Relaxed crystal structures

Tl3NbSe4 (I-43m), relaxed in PBE:
{"group": "I-43m", "cell": {"a": 8.046}, "sites": [["Tl", "6b", 0, 0.5, 0.5], ["Nb", "2a", 0, 0, 0], ["Se", "8c", 0.1736, 0.1736, 0.1736]]}

NbSe2Cl2 (C2/m), relaxed in PBE:
{"group": "C2/m", "cell": {"a": 6.429, "b": 11.515, "c": 8.449, "beta": 110.04}, "sites": [["Nb", "4g", 0, 0.1297, 0], ["Se", "4i", 0.1201, 0, 0.2752], ["Se", "4i", 0.7491, 0, 0.1175], ["Cl", "8j", 0.8878, 0.2893, 0.1804]]}

CsBaNbSe4 (P21/m), relaxed in PBE:
{"group": "P2_1/m", "cell": {"a": 7.554, "b": 7.382, "c": 10.647, "beta": 115.49}, "sites": [["Cs", "2e", 0.7118, 0.75, 0.432], ["Ba", "2e", 0.8136, 0.25, 0.0478], ["Nb", "2e", 0.3892, 0.25, 0.1841], ["Se", "2e", 0.3265, 0.25, 0.9424], ["Se", "2e", 0.7368, 0.25, 0.3323], ["Se", "4f", 0.2277, 0.5078, 0.2282]]}

Na3NbSe4 (P-421c), relaxed in PBE:
{"group": "P-42_1c", "cell": {"a": 7.486, "c": 7.651}, "sites": [["Na", "4d", 0, 0.5, 0.4253], ["Na", "2a", 0, 0, 0], ["Nb", "2b", 0, 0, 0.5], ["Se", "8e", 0.2866, 0.3406, 0.1803]]}

K3NbSe4 (P-421c), relaxed in PBE:
{"group": "P-42_1c", "cell": {"a": 8.075, "c": 8.367}, "sites": [["K", "4d", 0, 0.5, 0.4105], ["K", "2a", 0, 0, 0], ["Nb", "2b", 0, 0, 0.5], ["Se", "8e", 0.3002, 0.3552, 0.1649]]}

Na3NbSe4 (P-43m), relaxed in PBE:
{"group": "P-43m", "cell": {"a": 7.181}, "sites": [["Na", "3d", 0.5, 0, 0], ["Nb", "1a", 0, 0, 0], ["Se", "4e", 0.1951, 0.1951, 0.1951]]}

Cs2AuNbSe4 (Fddd), relaxed in PBE:
{"group": "Fddd", "origin": 2, "cell": {"a": 6.033, "b": 15.03, "c": 26.058}, "sites": [["Cs", "16g", 0.125, 0.125, 0.4455], ["Au", "8a", 0.125, 0.125, 0.125], ["Nb", "8b", 0.125, 0.125, 0.625], ["Se", "32h", 0.0984, 0.2786, 0.93]]}

Na3NbSe4 (Pmn21), relaxed in PBE:
{"group": "Pmn2_1", "cell": {"a": 9.072, "b": 7.97, "c": 7.342}, "sites": [["Na", "4b", 0.2428, 0.323, 0.986], ["Na", "2a", 0.5, 0.8524, 0.9783], ["Nb", "2a", 0, 0.8197, -0.0124], ["Se", "4b", 0.2202, 0.6771, 0.8829], ["Se", "2a", 0, 0.1058, 0.8785], ["Se", "2a", 0.5, 0.1822, 0.8156]]}

Na3NbSe4 (R3c), relaxed in PBE:
{"group": "R3c", "cell": {"a": 10.895, "c": 12.498}, "sites": [["Na", "18b", 0.3243, 0.1199, 0.1633], ["Nb", "6a", 0, 0, -0.0194], ["Se", "6a", 0, 0, 0.1724], ["Se", "18b", 0.2426, 0.1531, 0.9202]]}

CsNa2NbSe4 (I-42m), relaxed in PBE:
{"group": "I-42m", "cell": {"a": 7.648, "c": 9.418}, "sites": [["Cs", "2a", 0, 0, 0], ["Na", "4d", 0, 0.5, 0.25], ["Nb", "2b", 0, 0, 0.5], ["Se", "8i", 0.183, 0.183, 0.3521]]}

KBaNbSe4 (P21/m), relaxed in PBE:
{"group": "P2_1/m", "cell": {"a": 7.489, "b": 7.266, "c": 10.161, "beta": 117.96}, "sites": [["K", "2e", 0.7092, 0.75, 0.432], ["Ba", "2e", 0.8199, 0.25, 0.0502], ["Nb", "2e", 0.4092, 0.25, 0.2002], ["Se", "2e", 0.3215, 0.25, 0.9394], ["Se", "2e", 0.7698, 0.25, 0.3565], ["Se", "4f", 0.2493, 0.5101, 0.2494]]}

Na2Nb3Se6 (P-62m), relaxed in PBE:
{"group": "P-62m", "cell": {"a": 6.11, "c": 7.69}, "sites": [["Na", "2d", "1/3", "2/3", 0.5], ["Nb", "3f", 0.3334, 0, 0], ["Se", "6i", 0.668, 0, 0.2153]]}
